Relaxed structures: Fm-3m Au(111) on I4/mmm Sr4As2O(101)

12 cells of Au(111) on 2 of Sr4As2O(101), with [1-21] along [010]; the film is strained by −2.5% and −3.9% in the plane and +4.3% along its normal. The learned potential PET-MAD placed the film on the substrate, for up to three pairs of terminations. DFT then relaxed up to 6 Å on each side of the interface, with the rest of the substrate held and the rest of the film rigid, and the same atoms of each slab alone.

The interface (As20Au60O10Sr40), relaxed in r2SCAN+rVV10:
130
Lattice="4.8388 0 0 0 17.0051 0 0 0 48" pbc="T T F"
Sr 2.414 6.694 6.876
Sr 4.833 15.197 6.876
O 4.834 7.312 7.059
O 2.415 15.815 7.059
Sr 2.414 0.951 8.14
Sr 4.833 9.453 8.14
As 2.419 4.037 8.764
As 0 12.54 8.764
Sr 4.838 6.006 9.135
Sr 2.418 14.508 9.135
As 2.416 8.32 9.854
As 4.835 16.822 9.854
Sr 0 2.827 10.808
Sr 2.42 11.33 10.808
O 0 5.594 11.564
Sr 2.419 5.56 11.559
O 2.42 14.097 11.564
Sr 4.838 14.063 11.559
Sr 0 8.215 12.345
Sr 2.419 16.718 12.345
As 2.419 2.696 13.23
As 0 11.198 13.23
Sr 0 4.819 13.861
Sr 2.419 13.322 13.861
As 2.419 6.942 14.491
As 0 15.445 14.491
Sr 0 1.423 15.377
Sr 2.419 9.926 15.377
O 0 4.131 16.18
Sr 2.419 4.131 16.18
Sr 0 12.633 16.18
O 2.419 12.633 16.18
Sr 0 6.838 16.984
Sr 2.419 15.341 16.984
As 2.419 1.319 17.869
As 0 9.822 17.869
Sr 0 3.442 18.5
Sr 2.419 11.945 18.5
As 2.419 5.566 19.13
As 0 14.068 19.13
Sr 0 0.046 20.015
Sr 2.419 8.549 20.015
O 0 2.754 20.819
Sr 2.419 2.754 20.819
Sr 0 11.256 20.819
O 2.419 11.256 20.819
Sr 0 5.462 21.623
Sr 2.419 13.964 21.623
As 0 8.445 22.508
As 2.419 16.947 22.508
Sr 0 2.065 23.138
Sr 2.419 10.568 23.138
As 2.426 4.199 23.709
As 0.002 12.7 23.735
Sr 2.407 7.191 24.604
Sr 0.026 15.722 24.632
Sr 2.449 1.317 25.481
O 0.035 1.494 25.549
Sr 4.825 9.839 25.478
O 2.402 10.047 25.576
Sr 0.008 4.055 26.039
Sr 2.431 12.569 26.055
As 4.806 7.1 26.872
As 2.464 15.588 26.895
Sr 0.049 0.943 28.107
As 2.477 2.968 28.095
Sr 2.406 9.378 28.052
As 4.834 11.404 28.245
Sr 2.365 5.917 28.509
Sr 0.059 14.42 28.532
Au 3.396 11.93 30.348
Au 3.396 3.358 30.464
Au 0.983 10.459 30.81
Au 3.412 0.515 31.042
Au 1.004 7.616 30.974
Au 0.986 1.96 31.07
Au 3.413 9.02 31.061
Au 0.99 16.129 31.057
Au 0.962 4.758 31.167
Au 3.401 14.684 31.234
Au 3.437 6.19 31.311
Au 1.046 13.225 31.253
Au 2.614 10.464 33.403
Au 2.635 1.946 33.534
Au 0.21 9.05 33.545
Au 0.215 0.534 33.602
Au 0.195 3.34 33.551
Au 2.637 4.737 33.616
Au 0.198 11.818 33.575
Au 2.655 13.235 33.635
Au 0.226 14.679 33.649
Au 0.238 6.2 33.67
Au 2.631 7.643 33.665
Au 2.632 16.131 33.65
Au 1.881 0.518 36.075
Au 4.3 1.935 36.075
Au 1.881 3.352 36.075
Au 4.3 4.769 36.075
Au 1.881 6.186 36.075
Au 4.3 7.604 36.075
Au 1.881 9.021 36.075
Au 4.3 10.438 36.075
Au 1.881 11.855 36.075
Au 4.3 13.272 36.075
Au 1.881 14.689 36.075
Au 4.3 16.106 36.075
Au 3.495 0.512 38.559
Au 1.076 1.929 38.559
Au 3.495 3.346 38.559
Au 1.076 4.763 38.559
Au 3.495 6.18 38.559
Au 1.076 7.597 38.559
Au 3.495 9.014 38.559
Au 1.076 10.432 38.559
Au 3.495 11.849 38.559
Au 1.076 13.266 38.559
Au 3.495 14.683 38.559
Au 1.076 16.1 38.559
Au 0.273 0.513 41.108
Au 2.692 1.93 41.108
Au 0.273 3.347 41.108
Au 2.692 4.764 41.108
Au 0.273 6.181 41.108
Au 2.692 7.598 41.108
Au 0.273 9.015 41.108
Au 2.692 10.433 41.108
Au 0.273 11.85 41.108
Au 2.692 13.267 41.108
Au 0.273 14.684 41.108
Au 2.692 16.101 41.108

The strained slab of Fm-3m Au(111) alone (Au60), relaxed in r2SCAN+rVV10:
60
Lattice="4.8388 0 0 0 17.0051 0 0 0 24" pbc="T T F"
Au 3.431 0.501 7.02
Au 1.012 1.918 7.019
Au 3.431 3.335 7.02
Au 1.012 4.752 7.021
Au 3.431 6.169 7.021
Au 1.012 7.587 7.021
Au 3.431 9.004 7.02
Au 1.012 10.421 7.02
Au 3.431 11.838 7.02
Au 1.012 13.255 7.021
Au 3.431 14.672 7.022
Au 1.012 16.089 7.021
Au 0.219 0.489 9.551
Au 2.639 1.906 9.551
Au 0.219 3.323 9.552
Au 2.639 4.74 9.551
Au 0.219 6.157 9.552
Au 2.639 7.574 9.552
Au 0.219 8.991 9.551
Au 2.639 10.408 9.552
Au 0.219 11.825 9.552
Au 2.639 13.242 9.551
Au 0.22 14.66 9.552
Au 2.639 16.077 9.552
Au 1.845 0.479 12.007
Au 4.264 1.896 12.007
Au 1.845 3.313 12.007
Au 4.264 4.731 12.007
Au 1.845 6.148 12.007
Au 4.264 7.565 12.007
Au 1.845 8.982 12.007
Au 4.264 10.399 12.007
Au 1.845 11.816 12.007
Au 4.264 13.233 12.007
Au 1.845 14.65 12.007
Au 4.264 16.067 12.007
Au 3.459 0.473 14.492
Au 1.04 1.89 14.492
Au 3.459 3.307 14.492
Au 1.04 4.724 14.492
Au 3.459 6.141 14.492
Au 1.04 7.559 14.492
Au 3.459 8.976 14.492
Au 1.04 10.393 14.492
Au 3.459 11.81 14.492
Au 1.04 13.227 14.492
Au 3.459 14.644 14.492
Au 1.04 16.061 14.492
Au 0.237 0.474 17.04
Au 2.656 1.891 17.04
Au 0.237 3.308 17.04
Au 2.656 4.725 17.04
Au 0.237 6.143 17.04
Au 2.656 7.56 17.04
Au 0.237 8.977 17.04
Au 2.656 10.394 17.04
Au 0.237 11.811 17.04
Au 2.656 13.228 17.04
Au 0.237 14.645 17.04
Au 2.656 16.062 17.04

The interface (As20Au60O10Sr40), relaxed in r2SCAN+rVV10:
130
Lattice="4.8388 0 0 0 17.0051 0 0 0 48" pbc="T T F"
Sr 2.403 1.093 6.727
Sr 4.822 9.595 6.727
As 2.42 3.874 7.431
Sr 0.001 5.827 7.436
As 0.001 12.376 7.431
Sr 2.42 14.329 7.436
As 2.408 8.254 8.21
As 4.827 16.756 8.21
Sr 4.836 2.753 9.368
Sr 2.417 11.256 9.368
O 4.837 5.588 9.931
O 2.418 14.091 9.931
Sr 2.418 5.53 9.99
Sr 4.838 14.033 9.99
Sr 4.836 8.13 10.752
Sr 2.417 16.632 10.752
As 2.419 2.696 11.68
As 0 11.198 11.68
Sr 0 4.819 12.31
Sr 2.419 13.322 12.31
As 2.419 6.942 12.94
As 0 15.445 12.94
Sr 0 1.423 13.826
Sr 2.419 9.926 13.826
O 0 4.131 14.629
Sr 2.419 4.131 14.629
Sr 0 12.633 14.629
O 2.419 12.633 14.629
Sr 0 6.838 15.433
Sr 2.419 15.341 15.433
As 2.419 1.319 16.319
As 0 9.822 16.319
Sr 0 3.442 16.949
Sr 2.419 11.945 16.949
As 2.419 5.566 17.579
As 0 14.068 17.579
Sr 0 0.046 18.465
Sr 2.419 8.549 18.465
O 0 2.754 19.268
Sr 2.419 2.754 19.268
Sr 0 11.256 19.268
O 2.419 11.256 19.268
Sr 0 5.462 20.072
Sr 2.419 13.964 20.072
As 0 8.445 20.957
As 2.419 16.947 20.957
Sr 0 2.065 21.588
Sr 2.419 10.568 21.588
As 2.419 4.189 22.218
As 0 12.691 22.218
Sr 2.419 7.172 23.103
Sr 0 15.674 23.103
O 0.003 1.145 23.821
O 2.423 9.669 23.843
Sr 2.423 1.314 23.876
Sr 0.004 9.831 23.892
Sr 0.004 4.162 24.712
Sr 2.425 12.662 24.753
As 0.008 7.093 25.673
As 2.428 15.602 25.706
Sr 0.008 0.805 26.273
Sr 2.428 9.278 26.288
As 2.424 2.924 26.528
As 0.007 11.422 26.593
Sr 2.429 5.848 27.787
Sr 0.01 14.433 27.824
O 2.435 8.149 28.408
O 0.017 16.768 28.428
Sr 2.433 0.422 28.614
Sr 0.012 8.818 28.606
Au 0.051 6.085 30.916
Au 2.467 7.517 30.937
Au 0.069 11.727 30.864
Au 2.491 13.145 30.866
Au 0.058 3.259 31.037
Au 2.477 4.677 30.972
Au 0.049 0.389 31.092
Au 2.484 10.357 31.132
Au 0.069 14.52 31.128
Au 2.472 1.88 31.337
Au 2.476 15.916 31.334
Au 0.051 8.933 31.537
Au 1.737 6.092 33.546
Au 4.156 4.667 33.627
Au 1.716 11.767 33.614
Au 4.135 13.169 33.636
Au 1.74 0.416 33.722
Au 4.182 1.845 33.675
Au 1.737 3.298 33.727
Au 4.153 7.444 33.747
Au 1.782 8.911 33.734
Au 1.723 14.549 33.735
Au 4.171 15.999 33.695
Au 4.147 10.392 33.768
Au 3.404 0.417 36.163
Au 0.984 1.834 36.163
Au 3.404 3.251 36.163
Au 0.984 4.668 36.163
Au 3.404 6.085 36.163
Au 0.984 7.502 36.163
Au 3.404 8.919 36.163
Au 0.984 10.336 36.163
Au 3.404 11.753 36.163
Au 0.984 13.171 36.163
Au 3.404 14.588 36.163
Au 0.984 16.005 36.163
Au 0.179 0.411 38.648
Au 2.599 1.828 38.648
Au 0.179 3.245 38.648
Au 2.599 4.662 38.648
Au 0.179 6.079 38.648
Au 2.599 7.496 38.648
Au 0.179 8.913 38.648
Au 2.599 10.33 38.648
Au 0.179 11.747 38.648
Au 2.599 13.165 38.648
Au 0.179 14.582 38.648
Au 2.599 15.999 38.648
Au 1.796 0.412 41.197
Au 4.215 1.829 41.197
Au 1.796 3.246 41.197
Au 4.215 4.663 41.197
Au 1.796 6.08 41.197
Au 4.215 7.497 41.197
Au 1.796 8.914 41.197
Au 4.215 10.331 41.197
Au 1.796 11.748 41.197
Au 4.215 13.165 41.197
Au 1.796 14.582 41.197
Au 4.215 16 41.197
